Relaxed structures from a DFT study of Ti on Ge's site at the extrinsic stacking fault on (111) in Ge (Fd-3m)

They can include metastable forms, forms that only their symmetry keeps from distorting, and reference structures, such as a clean host or a free molecule. Many lattices were held, and may come from another functional. Learned potentials proposed many of the starting structures, and made any amorphous part.

A periodic cell with the fault and a point defect at one site (167 Ge and 1 Ti atoms), relaxed in r2SCAN:
168
Lattice="12.0491 -6.9566 0 0 13.9131 0 0 0 22.9983" pbc="T T T"
Ge 10.038 -3.477 2.433
Ge 0.001 0 2.436
Ge 4.017 0.003 2.439
Ge 8.033 -0.001 2.435
Ge 12.047 0.001 2.433
Ge 2.011 3.476 2.439
Ge 6.022 3.476 2.439
Ge 10.044 3.479 2.433
Ge 4.017 6.955 2.436
Ge 8.036 6.956 2.433
Ge 2.009 10.431 2.433
Ge 6.025 10.431 2.434
Ge 12.047 -4.636 3.25
Ge 6.025 -1.163 3.249
Ge 8.036 2.321 3.249
Ge 2.006 5.798 3.25
Ge 6.029 5.798 3.25
Ge 2.01 12.749 3.25
Ge 8.034 -4.639 3.254
Ge 10.041 -1.16 3.253
Ge 4.017 2.319 3.27
Ge 10.043 5.797 3.254
Ge 0.001 9.275 3.254
Ge 4.017 9.274 3.255
Ge 8.034 -4.639 5.712
Ge 12.04 -4.634 5.705
Ge 6.026 -1.171 5.705
Ge 10.041 -1.16 5.712
Ge 4.016 2.318 5.735
Ge 8.043 2.322 5.705
Ge 2 5.802 5.705
Ge 6.034 5.802 5.705
Ge 10.042 5.795 5.713
Ge 0.001 9.274 5.712
Ge 4.018 9.273 5.713
Ge 2.009 12.742 5.706
Ge 8.036 -2.322 6.536
Ge 1.986 1.146 6.526
Ge 6.048 1.146 6.523
Ge 10.046 1.158 6.536
Ge 0 4.638 6.537
Ge 8.035 4.637 6.537
Ge 4.017 4.664 6.524
Ge 2.009 8.119 6.537
Ge 6.027 8.118 6.537
Ge 10.04 8.114 6.537
Ge 0 11.592 6.537
Ge 4.018 11.592 6.538
Ge 4.018 -2.317 9.018
Ge 8.049 -2.335 9.015
Ge 1.944 1.121 8.995
Ge 6.093 1.12 8.993
Ge 10.061 1.153 9.015
Ge 0.005 4.636 9.017
Ge 8.033 4.637 9.018
Ge 12.037 4.624 9.016
Ge 4.018 4.712 8.994
Ge 2.003 8.135 9.016
Ge 6.03 8.134 9.016
Ge 10.023 8.11 9.016
Ge 8.033 -4.638 9.847
Ge 12.022 -4.643 9.84
Ge 6.045 -1.184 9.84
Ge 10.046 -1.163 9.841
Ti 4.02 2.317 9.787
Ge 8.063 2.314 9.84
Ge 2 5.824 9.84
Ge 6.036 5.822 9.839
Ge 10.04 5.795 9.842
Ge 0.001 9.275 9.847
Ge 4.018 9.278 9.842
Ge 1.991 12.731 9.84
Ge 8.034 -4.639 12.3
Ge 2.01 -1.158 12.297
Ge 6.025 -1.158 12.297
Ge 10.043 -1.16 12.296
Ge 0.003 2.319 12.297
Ge 4.017 2.318 12.314
Ge 8.031 2.319 12.297
Ge 2.01 5.795 12.297
Ge 6.025 5.794 12.297
Ge 10.042 5.797 12.297
Ge 0.001 9.275 12.299
Ge 4.018 9.275 12.296
Ge 6.024 -3.478 13.118
Ge 10.043 -3.479 13.118
Ge 0.001 0 13.118
Ge 4.017 -0.003 13.136
Ge 8.033 -0.001 13.118
Ge 2.006 3.479 13.136
Ge 6.026 3.478 13.136
Ge 10.039 3.477 13.118
Ge 0.001 6.954 13.118
Ge 4.017 6.956 13.118
Ge 8.032 6.953 13.118
Ge 2.009 10.436 13.118
Ge 6.025 -3.479 15.599
Ge 10.04 -3.479 15.598
Ge -0.001 -0.001 15.599
Ge 4.016 -0.008 15.613
Ge 8.033 -0.001 15.599
Ge 2.002 3.481 15.613
Ge 6.03 3.481 15.613
Ge 10.041 3.478 15.598
Ge 0 6.957 15.598
Ge 4.017 6.957 15.599
Ge 8.033 6.956 15.598
Ge 2.008 10.434 15.598
Ge 8.034 -4.638 16.421
Ge 12.045 -4.64 16.425
Ge 6.029 -1.162 16.426
Ge 10.042 -1.16 16.42
Ge 4.017 2.319 16.422
Ge 8.038 2.317 16.426
Ge 2.008 5.802 16.425
Ge 6.026 5.802 16.426
Ge 10.041 5.797 16.42
Ge 0.001 9.276 16.42
Ge 4.017 9.276 16.421
Ge 2.005 12.751 16.426
Ge 8.032 -4.638 18.879
Ge 12.048 -4.64 18.882
Ge 6.026 -1.16 18.883
Ge 10.041 -1.161 18.879
Ge 4.016 2.318 18.88
Ge 8.033 2.317 18.882
Ge 2.008 5.798 18.882
Ge 6.024 5.797 18.883
Ge 10.04 5.796 18.879
Ge -0.001 9.274 18.879
Ge 4.016 9.276 18.879
Ge 2.006 12.753 18.883
Ge 4.016 -2.319 19.699
Ge 8.034 -2.32 19.698
Ge 2.008 1.159 19.699
Ge 6.024 1.159 19.7
Ge 10.042 1.158 19.698
Ge 0 4.637 19.698
Ge 4.016 4.637 19.699
Ge 8.033 4.637 19.698
Ge 12.048 4.636 19.698
Ge 2.009 8.117 19.698
Ge 6.024 8.117 19.699
Ge 10.04 8.115 19.698
Ge 10.041 -5.798 22.156
Ge 4.016 -2.319 22.158
Ge 8.032 -2.32 22.156
Ge 2.009 1.159 22.158
Ge 6.024 1.159 22.158
Ge 10.04 1.159 22.156
Ge 0 4.636 22.157
Ge 4.016 4.636 22.158
Ge 8.032 4.636 22.157
Ge 2.009 8.115 22.156
Ge 6.024 8.115 22.156
Ge 0 11.594 22.156
Ge 10.041 -3.479 22.973
Ge 0.001 0 22.976
Ge 4.017 0 22.978
Ge 8.033 -0.001 22.975
Ge 2.009 3.478 22.978
Ge 6.024 3.478 22.978
Ge 10.042 3.478 22.974
Ge 0 6.957 22.973
Ge 4.017 6.956 22.976
Ge 8.034 6.956 22.974
Ge 2.009 10.433 22.974
Ge 6.025 10.433 22.975

A periodic cell with the fault and a point defect at one site (167 Ge and 1 Ti atoms), relaxed in r2SCAN:
168
Lattice="12.0491 -6.9566 0 0 13.9131 0 0 0 22.9983" pbc="T T T"
Ge 6.023 -3.478 2.438
Ge 10.032 -3.474 2.424
Ge 0 -0.001 2.434
Ge 4.018 -0.002 2.433
Ge 8.031 0 2.438
Ge 2.009 3.478 2.433
Ge 6.034 3.483 2.424
Ge 10.043 3.479 2.438
Ge 0.001 6.953 2.438
Ge 4.016 6.953 2.438
Ge 8.036 6.956 2.438
Ge 2.009 10.423 2.425
Ge 12.039 -4.632 3.234
Ge 4.028 2.324 3.234
Ge 2.01 12.74 3.235
Ge 8.032 -4.637 3.254
Ge 6.024 -1.159 3.259
Ge 10.039 -1.159 3.254
Ge 8.035 2.32 3.254
Ge 2.009 5.794 3.259
Ge 6.028 5.797 3.254
Ge 10.044 5.798 3.259
Ge 0.001 9.272 3.254
Ge 4.017 9.272 3.254
Ge 8.031 -4.638 5.713
Ge 12.037 -4.632 5.688
Ge 6.021 -1.159 5.719
Ge 10.038 -1.161 5.713
Ge 4.026 2.323 5.688
Ge 8.032 2.319 5.713
Ge 2.008 5.793 5.719
Ge 6.025 5.795 5.713
Ge 10.042 5.797 5.719
Ge 0 9.273 5.713
Ge 4.014 9.272 5.713
Ge 2.008 12.739 5.689
Ge 10.04 -5.794 6.537
Ge 8.031 -2.319 6.537
Ge 12.045 -2.321 6.537
Ge 2.007 1.158 6.482
Ge 6.025 1.163 6.537
Ge 10.041 1.158 6.535
Ge 4.021 4.635 6.537
Ge 8.034 4.638 6.537
Ge 2.007 8.113 6.538
Ge 6.024 8.115 6.535
Ge 0.003 11.591 6.537
Ge 4.013 11.59 6.537
Ge 8.029 -2.317 9.017
Ge 12.032 -2.302 9.018
Ti 2.005 1.163 8.995
Ge 6.045 1.164 9.018
Ge 10.042 1.159 9.013
Ge 8.034 4.638 9.017
Ge 12.043 4.617 9.018
Ge 4.031 4.653 9.018
Ge 2.008 8.112 9.017
Ge 6.025 8.116 9.013
Ge 10.019 8.12 9.018
Ge 4.021 11.572 9.019
Ge 6.021 -1.159 9.839
Ge 10.028 -1.148 9.843
Ge 8.048 2.323 9.842
Ge 12.047 2.303 9.842
Ge 2.007 5.794 9.839
Ge 6.036 5.807 9.842
Ge 10.041 5.797 9.84
Ge 4.021 9.258 9.842
Ge 8.018 9.281 9.842
Ge 12 -4.611 9.864
Ge 4.063 2.346 9.864
Ge 2.007 12.702 9.863
Ge 8.031 -4.637 12.297
Ge 12.031 -4.627 12.314
Ge 6.025 -1.16 12.295
Ge 10.04 -1.157 12.297
Ge 4.036 2.33 12.313
Ge 8.036 2.319 12.297
Ge 2.009 5.796 12.295
Ge 6.027 5.798 12.297
Ge 10.042 5.797 12.295
Ge 0 9.273 12.297
Ge 4.018 9.273 12.297
Ge 2.009 12.732 12.312
Ge 10.026 -3.47 13.137
Ge 0.001 -0.001 13.115
Ge 4.016 -0.001 13.115
Ge 8.031 0 13.119
Ge 2.008 3.477 13.116
Ge 6.038 3.486 13.138
Ge 10.042 3.478 13.119
Ge 0 6.955 13.119
Ge 4.017 6.954 13.119
Ge 8.034 6.957 13.119
Ge 2.008 10.417 13.137
Ge 6.023 10.434 13.119
Ge 6.024 -3.479 15.599
Ge 10.034 -3.474 15.612
Ge 0.001 0 15.595
Ge 4.017 0 15.595
Ge 8.032 0.001 15.6
Ge 2.009 3.477 15.596
Ge 6.033 3.482 15.612
Ge 10.044 3.478 15.599
Ge 0 6.955 15.599
Ge 4.018 6.954 15.599
Ge 8.035 6.957 15.599
Ge 2.009 10.425 15.612
Ge 2.01 -1.161 16.419
Ge 6.025 -1.159 16.419
Ge 10.041 -1.154 16.427
Ge 0 2.32 16.42
Ge 4.02 2.32 16.419
Ge 8.04 2.318 16.427
Ge 12.048 2.315 16.427
Ge 2.01 5.796 16.419
Ge 6.028 5.802 16.427
Ge 10.044 5.798 16.419
Ge 4.021 9.271 16.427
Ge 8.03 9.274 16.427
Ge 2.009 -1.16 18.877
Ge 6.024 -1.159 18.876
Ge 10.041 -1.157 18.883
Ge 0.001 2.318 18.878
Ge 4.017 2.318 18.877
Ge 8.036 2.317 18.883
Ge 2.009 5.795 18.876
Ge 6.026 5.799 18.883
Ge 10.043 5.797 18.876
Ge -0.001 9.273 18.883
Ge 4.019 9.273 18.883
Ge 8.031 9.274 18.883
Ge 10.042 -5.797 19.696
Ge 4.018 -2.319 19.696
Ge 8.031 -2.317 19.694
Ge 2.01 1.159 19.697
Ge 6.026 1.159 19.696
Ge 10.042 1.159 19.705
Ge 0.001 4.637 19.696
Ge 4.018 4.637 19.696
Ge 8.037 4.639 19.695
Ge 2.01 8.113 19.695
Ge 6.026 8.116 19.705
Ge 0.002 11.594 19.697
Ge 10.042 -5.798 22.154
Ge 4.017 -2.32 22.154
Ge 8.029 -2.317 22.152
Ge 2.009 1.158 22.156
Ge 6.026 1.159 22.154
Ge 10.042 1.159 22.163
Ge 0 4.637 22.154
Ge 4.018 4.637 22.154
Ge 8.038 4.639 22.152
Ge 2.009 8.11 22.152
Ge 6.025 8.115 22.163
Ge 0.001 11.593 22.155
Ge 6.025 -3.477 22.977
Ge 10.037 -3.476 22.966
Ge 0.001 -0.001 22.974
Ge 4.019 -0.001 22.973
Ge 8.032 0 22.977
Ge 2.01 3.479 22.973
Ge 6.031 3.481 22.967
Ge 10.044 3.479 22.978
Ge 0.002 6.954 22.977
Ge 4.017 6.954 22.977
Ge 8.036 6.956 22.977
Ge 2.01 10.429 22.967

A periodic cell with the fault and a point defect at one site (167 Ge and 1 Ti atoms), relaxed in r2SCAN:
168
Lattice="12.0491 -6.9566 0 0 13.9131 0 0 0 22.9983" pbc="T T T"
Ge 6.025 -3.478 2.436
Ge 10.028 -3.47 2.417
Ge 0 0 2.436
Ge 4.017 -0.001 2.435
Ge 8.031 0 2.436
Ge 2.008 3.477 2.436
Ge 6.039 3.485 2.417
Ge 10.043 3.479 2.436
Ge 0.001 6.955 2.436
Ge 4.016 6.954 2.436
Ge 8.035 6.956 2.436
Ge 2.009 10.419 2.417
Ge 12.031 -4.627 3.237
Ge 4.035 2.329 3.235
Ge 2.009 12.733 3.235
Ge 8.033 -4.637 3.254
Ge 6.025 -1.159 3.257
Ge 10.041 -1.158 3.253
Ge 8.036 2.319 3.253
Ge 2.009 5.796 3.256
Ge 6.027 5.798 3.252
Ge 10.043 5.798 3.257
Ge 0.001 9.274 3.253
Ge 4.019 9.273 3.253
Ge 12.008 -4.614 5.691
Ge 6.024 -1.159 5.716
Ge 10.032 -1.148 5.712
Ge 4.064 2.345 5.69
Ge 8.049 2.323 5.712
Ge 2.009 5.795 5.715
Ge 6.037 5.808 5.711
Ge 10.042 5.797 5.716
Ge -0.001 9.26 5.712
Ge 4.022 9.26 5.712
Ge 8.02 9.28 5.713
Ge 2.009 12.701 5.69
Ge 8.033 -2.317 6.539
Ge 12.036 -2.304 6.536
Ge 6.047 1.164 6.538
Ge 10.042 1.159 6.544
Ge 8.035 4.638 6.54
Ge 12.043 4.618 6.537
Ge 4.032 4.653 6.537
Ge 2.01 8.113 6.539
Ge 6.026 8.116 6.545
Ge 10.023 8.12 6.537
Ge 4.024 11.574 6.537
Ti 2.013 1.158 6.561
Ge 10.041 -5.794 9.018
Ge 8.033 -2.319 9.018
Ge 12.046 -2.321 9.018
Ge 6.025 1.163 9.019
Ge 10.042 1.159 9.022
Ge 4.02 4.635 9.019
Ge 8.034 4.637 9.019
Ge 2.009 8.115 9.018
Ge 6.025 8.115 9.022
Ge 0.004 11.592 9.019
Ge 4.013 11.592 9.019
Ge 2.008 1.159 9.071
Ge 8.032 -4.637 9.842
Ge 6.023 -1.16 9.836
Ge 10.04 -1.161 9.842
Ge 8.033 2.319 9.843
Ge 2.008 5.795 9.836
Ge 6.025 5.795 9.842
Ge 10.042 5.797 9.836
Ge 0.001 9.274 9.842
Ge 4.015 9.274 9.842
Ge 12.038 -4.632 9.866
Ge 4.026 2.324 9.866
Ge 2.008 12.741 9.867
Ge 8.032 -4.637 12.297
Ge 12.04 -4.631 12.316
Ge 6.025 -1.159 12.293
Ge 10.04 -1.159 12.297
Ge 4.027 2.324 12.316
Ge 8.035 2.32 12.297
Ge 2.009 5.796 12.292
Ge 6.027 5.797 12.297
Ge 10.044 5.798 12.293
Ge 0.001 9.274 12.297
Ge 4.017 9.274 12.297
Ge 2.01 12.742 12.316
Ge 6.023 -3.478 13.117
Ge 10.032 -3.473 13.13
Ge 0 -0.001 13.12
Ge 4.018 -0.001 13.12
Ge 8.032 0 13.117
Ge 2.008 3.479 13.12
Ge 6.033 3.483 13.13
Ge 10.043 3.479 13.117
Ge 0 6.955 13.116
Ge 4.016 6.954 13.117
Ge 8.034 6.957 13.117
Ge 2.008 10.424 13.13
Ge 6.023 -3.479 15.597
Ge 10.036 -3.476 15.607
Ge 4.017 -0.001 15.599
Ge 8.032 0 15.597
Ge 2.008 3.478 15.599
Ge 6.029 3.48 15.606
Ge 10.042 3.478 15.597
Ge -0.001 6.955 15.597
Ge 4.016 6.955 15.597
Ge 8.033 6.957 15.597
Ge 2.008 10.429 15.607
Ge -0.001 13.912 15.599
Ge 2.009 -1.161 16.42
Ge 6.026 -1.16 16.419
Ge 10.041 -1.157 16.423
Ge 0 2.319 16.42
Ge 4.018 2.319 16.42
Ge 8.037 2.318 16.422
Ge 12.047 2.316 16.422
Ge 2.008 5.797 16.419
Ge 6.026 5.8 16.422
Ge 10.041 5.797 16.419
Ge 4.019 9.273 16.423
Ge 8.03 9.274 16.423
Ge 2.008 -1.16 18.878
Ge 6.023 -1.159 18.875
Ge 10.04 -1.158 18.88
Ge 0 2.318 18.878
Ge 4.017 2.318 18.878
Ge 8.034 2.318 18.879
Ge 12.048 2.317 18.879
Ge 2.008 5.795 18.875
Ge 6.025 5.798 18.879
Ge 10.042 5.798 18.875
Ge 4.017 9.274 18.88
Ge 8.03 9.275 18.88
Ge 10.041 -5.797 19.695
Ge 4.017 -2.319 19.695
Ge 8.03 -2.317 19.692
Ge 2.009 1.159 19.697
Ge 6.025 1.159 19.695
Ge 10.041 1.159 19.7
Ge 0 4.637 19.695
Ge 4.016 4.638 19.694
Ge 8.036 4.639 19.692
Ge 2.008 8.112 19.692
Ge 6.025 8.115 19.7
Ge 0 11.594 19.695
Ge 8.027 -2.316 22.149
Ge 8.039 4.641 22.149
Ge 2.009 8.11 22.149
Ge 10.041 -5.797 22.153
Ge 4.017 -2.319 22.153
Ge 2.009 1.159 22.156
Ge 6.025 1.159 22.153
Ge 10.041 1.159 22.158
Ge 0 4.637 22.153
Ge 4.017 4.637 22.153
Ge 6.025 8.115 22.158
Ge 0 11.594 22.153
Ge 6.024 -3.478 22.975
Ge 10.036 -3.475 22.961
Ge 0.001 0 22.975
Ge 4.017 0 22.975
Ge 8.033 0.001 22.975
Ge 2.009 3.478 22.975
Ge 6.031 3.482 22.961
Ge 10.043 3.479 22.975
Ge 0.001 6.955 22.975
Ge 4.017 6.955 22.974
Ge 8.035 6.958 22.975
Ge 2.009 10.429 22.961

A periodic cell with the fault and a point defect at one site (167 Ge and 1 Ti atoms), relaxed in r2SCAN:
168
Lattice="12.0491 -6.9566 0 0 13.9131 0 0 0 22.9983" pbc="T T T"
Ge 6.024 -3.477 2.434
Ge 10.042 -3.479 2.434
Ge -0.001 0 2.437
Ge 4.016 -0.004 2.419
Ge 8.033 0 2.438
Ge 2.005 3.48 2.419
Ge 6.027 3.479 2.419
Ge 10.039 3.478 2.435
Ge 0.001 6.955 2.435
Ge 4.016 6.957 2.437
Ge 8.031 6.955 2.435
Ge 2.009 10.436 2.435
Ge 8.033 -4.638 3.25
Ge 4.016 2.319 3.229
Ge 2.009 -1.159 3.254
Ge 6.024 -1.159 3.254
Ge 10.042 -1.16 3.255
Ge 0.001 2.319 3.254
Ge 8.032 2.319 3.254
Ge 2.009 5.797 3.254
Ge 6.024 5.796 3.254
Ge 10.041 5.797 3.255
Ge 0 9.275 3.25
Ge 4.017 9.277 3.255
Ge 8.034 -4.638 5.707
Ge 12.022 -4.643 5.715
Ge 6.045 -1.182 5.715
Ge 10.045 -1.162 5.714
Ge 8.062 2.314 5.716
Ge 1.999 5.825 5.715
Ge 6.035 5.824 5.716
Ge 10.039 5.795 5.713
Ge 0.001 9.275 5.707
Ge 4.017 9.28 5.714
Ge 1.99 12.732 5.715
Ti 4.02 2.318 5.763
Ge 4.018 -2.315 6.538
Ge 8.048 -2.335 6.539
Ge 10.062 1.154 6.539
Ge 0.004 4.637 6.538
Ge 8.031 4.637 6.539
Ge 12.036 4.624 6.539
Ge 2.003 8.136 6.539
Ge 6.03 8.136 6.539
Ge 10.023 8.11 6.539
Ge 1.944 1.122 6.559
Ge 6.092 1.121 6.562
Ge 4.017 4.712 6.561
Ge 4.017 -2.32 9.019
Ge 8.035 -2.322 9.019
Ge 1.986 1.146 9.029
Ge 6.047 1.146 9.031
Ge 10.045 1.158 9.018
Ge -0.001 4.638 9.019
Ge 8.033 4.638 9.019
Ge 12.047 4.635 9.019
Ge 4.016 4.664 9.03
Ge 2.007 8.119 9.019
Ge 6.026 8.119 9.018
Ge 10.038 8.115 9.018
Ge 8.032 -4.639 9.842
Ge 12.04 -4.635 9.848
Ge 6.025 -1.17 9.849
Ge 10.04 -1.16 9.842
Ge 4.016 2.318 9.819
Ge 8.041 2.322 9.849
Ge 1.999 5.802 9.849
Ge 6.032 5.803 9.849
Ge 10.04 5.796 9.842
Ge -0.001 9.275 9.843
Ge 4.016 9.275 9.842
Ge 2.006 12.743 9.848
Ge 8.034 -4.637 12.297
Ge 12.048 -4.635 12.3
Ge 6.026 -1.163 12.301
Ge 10.042 -1.159 12.296
Ge 4.018 2.319 12.28
Ge 8.037 2.322 12.301
Ge 2.006 5.799 12.301
Ge 6.029 5.799 12.3
Ge 10.043 5.798 12.296
Ge 0.001 9.276 12.297
Ge 4.018 9.275 12.296
Ge 2.01 12.75 12.3
Ge 10.038 -3.476 13.121
Ge 0.001 0 13.116
Ge 4.017 0.003 13.115
Ge 8.033 0 13.117
Ge 12.046 0.001 13.121
Ge 2.012 3.476 13.115
Ge 6.022 3.476 13.114
Ge 10.044 3.48 13.121
Ge 4.017 6.956 13.117
Ge 8.036 6.958 13.121
Ge 2.009 10.431 13.121
Ge 6.025 10.431 13.121
Ge 10.04 -3.477 15.599
Ge 0.001 0 15.595
Ge 4.017 0.001 15.595
Ge 8.032 0 15.596
Ge 12.048 0 15.599
Ge 2.009 3.478 15.595
Ge 6.024 3.477 15.595
Ge 10.043 3.479 15.6
Ge 4.017 6.955 15.596
Ge 8.035 6.957 15.599
Ge 2.009 10.433 15.599
Ge 6.025 10.433 15.599
Ge 8.034 -4.638 16.422
Ge 2.01 -1.159 16.418
Ge 6.025 -1.159 16.418
Ge 10.04 -1.158 16.42
Ge 0.001 2.32 16.418
Ge 4.017 2.319 16.42
Ge 8.034 2.32 16.418
Ge 2.009 5.797 16.418
Ge 6.026 5.797 16.418
Ge 10.045 5.799 16.42
Ge 0.001 9.276 16.422
Ge 4.017 9.273 16.42
Ge 8.033 -4.637 18.879
Ge 2.008 -1.16 18.876
Ge 6.024 -1.16 18.876
Ge 10.038 -1.158 18.876
Ge 0 2.319 18.876
Ge 4.017 2.319 18.878
Ge 8.033 2.319 18.876
Ge 2.008 5.797 18.876
Ge 6.025 5.797 18.876
Ge 10.044 5.799 18.875
Ge 0 9.275 18.879
Ge 4.017 9.272 18.875
Ge 10.042 -5.796 19.696
Ge 8.033 -2.318 19.696
Ge 12.047 -2.317 19.69
Ge 2.008 1.159 19.695
Ge 6.026 1.159 19.695
Ge 10.041 1.16 19.696
Ge 4.017 4.639 19.695
Ge 8.036 4.64 19.69
Ge 2.009 8.115 19.696
Ge 6.026 8.115 19.696
Ge 0.002 11.595 19.696
Ge 4.017 11.591 19.69
Ge 12.044 -2.315 22.147
Ge 8.039 4.642 22.147
Ge 4.017 11.588 22.147
Ge 10.042 -5.796 22.155
Ge 8.032 -2.318 22.155
Ge 2.007 1.159 22.154
Ge 6.026 1.159 22.154
Ge 10.04 1.16 22.155
Ge 4.017 4.639 22.154
Ge 2.009 8.115 22.155
Ge 6.025 8.115 22.155
Ge 0.001 11.595 22.155
Ge 6.025 -3.479 22.973
Ge 10.041 -3.477 22.973
Ge 0 0 22.976
Ge 4.017 -0.008 22.961
Ge 8.034 0 22.976
Ge 2.002 3.483 22.961
Ge 6.033 3.483 22.961
Ge 10.043 3.479 22.973
Ge 0 6.957 22.973
Ge 4.017 6.957 22.976
Ge 8.035 6.957 22.973
Ge 2.009 10.434 22.973

A periodic cell with the fault and a point defect at one site (167 Ge and 1 Ti atoms), relaxed in r2SCAN:
168
Lattice="12.0491 -6.9566 0 0 13.9131 0 0 0 22.9983" pbc="T T T"
Ge 6.029 -3.481 2.436
Ge 10.034 -3.455 2.44
Ti 0.004 -0.001 2.443
Ge 4.042 -0.004 2.44
Ge 8.034 0 2.433
Ge 2.017 3.501 2.44
Ge 6.023 3.476 2.436
Ge 10.025 3.46 2.439
Ge 0.001 6.961 2.436
Ge 4.018 6.956 2.433
Ge 8.01 6.951 2.439
Ge 2.026 10.415 2.44
Ge 8.036 -4.639 3.257
Ge 2.064 -1.191 3.279
Ge 6.042 -1.166 3.258
Ge 10.038 -1.142 3.259
Ge 4.016 2.318 3.258
Ge 8.021 2.307 3.258
Ge 0.001 2.379 3.278
Ge 2.012 5.814 3.258
Ge 6.009 5.791 3.258
Ge 9.99 5.767 3.277
Ge 0.001 9.278 3.257
Ge 4.03 9.262 3.259
Ge 8.033 -4.638 5.716
Ge 2.027 -1.17 5.732
Ge 6.027 -1.16 5.717
Ge 10.041 -1.158 5.718
Ge 0 2.339 5.731
Ge 4.017 2.318 5.716
Ge 8.032 2.317 5.717
Ge 2.009 5.799 5.717
Ge 6.023 5.796 5.717
Ge 10.023 5.786 5.731
Ge 0.001 9.275 5.716
Ge 4.018 9.273 5.718
Ge 10.043 -5.797 6.536
Ge 8.035 -2.319 6.54
Ge 2.009 1.159 6.537
Ge 6.025 1.159 6.54
Ge 10.042 1.161 6.54
Ge 4.016 4.637 6.54
Ge 2.01 8.117 6.54
Ge 6.027 8.115 6.54
Ge 0.001 11.595 6.537
Ge 4.031 -2.327 6.557
Ge 8.021 4.63 6.556
Ge 0.001 4.654 6.557
Ge 10.042 -5.798 9.017
Ge 4.023 -2.323 9.032
Ge 8.034 -2.32 9.02
Ge 2.008 1.159 9.017
Ge 6.024 1.158 9.02
Ge 10.041 1.16 9.02
Ge 0 4.645 9.032
Ge 4.016 4.637 9.021
Ge 8.027 4.634 9.031
Ge 2.009 8.117 9.021
Ge 6.026 8.115 9.02
Ge 0.001 11.594 9.017
Ge 8.034 -4.639 9.841
Ge 2.009 -1.161 9.84
Ge 6.028 -1.159 9.846
Ge 10.037 -1.157 9.845
Ge 0 2.32 9.84
Ge 4.015 2.318 9.841
Ge 8.031 2.314 9.846
Ge 2.011 5.799 9.846
Ge 6.02 5.798 9.846
Ge 10.039 5.796 9.84
Ge 0 9.276 9.841
Ge 4.017 9.27 9.846
Ge 8.034 -4.637 12.295
Ge 2.01 -1.159 12.294
Ge 6.028 -1.158 12.297
Ge 10.04 -1.159 12.297
Ge 0.002 2.319 12.294
Ge 4.018 2.319 12.295
Ge 8.035 2.317 12.297
Ge 2.012 5.798 12.298
Ge 6.025 5.799 12.297
Ge 10.043 5.797 12.294
Ge 0.001 9.275 12.295
Ge 4.018 9.273 12.297
Ge 6.024 -3.478 13.114
Ge 10.042 -3.479 13.116
Ge 0.001 0 13.116
Ge 4.017 0 13.116
Ge 8.033 0 13.122
Ge 2.009 3.478 13.116
Ge 6.027 3.479 13.114
Ge 10.042 3.478 13.116
Ge 0.001 6.955 13.114
Ge 4.017 6.956 13.122
Ge 8.034 6.956 13.116
Ge 2.009 10.434 13.116
Ge 6.021 -3.477 15.592
Ge 10.041 -3.478 15.595
Ge 0 0 15.596
Ge 4.017 0 15.595
Ge 8.033 -0.001 15.6
Ge 2.009 3.478 15.596
Ge 6.029 3.48 15.592
Ge 10.041 3.477 15.596
Ge 0.001 6.952 15.592
Ge 4.017 6.956 15.601
Ge 8.033 6.956 15.596
Ge 2.009 10.434 15.595
Ge 8.03 -4.635 16.411
Ge 2.01 -1.16 16.417
Ge 6.025 -1.159 16.419
Ge 10.043 -1.16 16.419
Ge 0.001 2.32 16.417
Ge 4.022 2.321 16.411
Ge 8.035 2.319 16.419
Ge 2.009 5.796 16.42
Ge 6.027 5.797 16.419
Ge 10.042 5.797 16.418
Ge 0.001 9.271 16.412
Ge 4.017 9.276 16.419
Ge 8.024 -4.633 18.867
Ge 2.01 -1.161 18.875
Ge 6.024 -1.16 18.877
Ge 10.041 -1.161 18.877
Ge 0 2.32 18.875
Ge 4.025 2.324 18.867
Ge 8.034 2.319 18.877
Ge 2.008 5.796 18.878
Ge 6.026 5.797 18.877
Ge 10.04 5.796 18.875
Ge 0 9.265 18.867
Ge 4.016 9.276 18.877
Ge 10.032 -5.792 19.677
Ge 4.017 -2.319 19.697
Ge 8.033 -2.318 19.695
Ge 2.019 1.165 19.676
Ge 6.027 1.16 19.695
Ge 10.042 1.158 19.695
Ge 0.001 4.638 19.698
Ge 4.018 4.638 19.695
Ge 8.034 4.637 19.697
Ge 2.009 8.115 19.695
Ge 6.024 8.116 19.695
Ge 0.001 11.583 19.677
Ge 10.032 -5.792 22.132
Ge 2.016 1.163 22.131
Ge 0 11.584 22.132
Ge 4.017 -2.319 22.157
Ge 8.034 -2.321 22.155
Ge 6.023 1.158 22.155
Ge 10.041 1.16 22.155
Ge 0 4.638 22.157
Ge 4.015 4.636 22.155
Ge 8.033 4.637 22.156
Ge 2.008 8.117 22.155
Ge 6.026 8.115 22.155
Ge 0 0 22.917
Ge 6.026 -3.479 22.975
Ge 10.042 -3.479 22.976
Ge 4.016 0 22.975
Ge 8.033 0 22.973
Ge 2.008 3.477 22.976
Ge 6.025 3.478 22.975
Ge 10.042 3.479 22.975
Ge 0.001 6.957 22.975
Ge 4.017 6.956 22.973
Ge 8.034 6.956 22.975
Ge 2.009 10.435 22.975
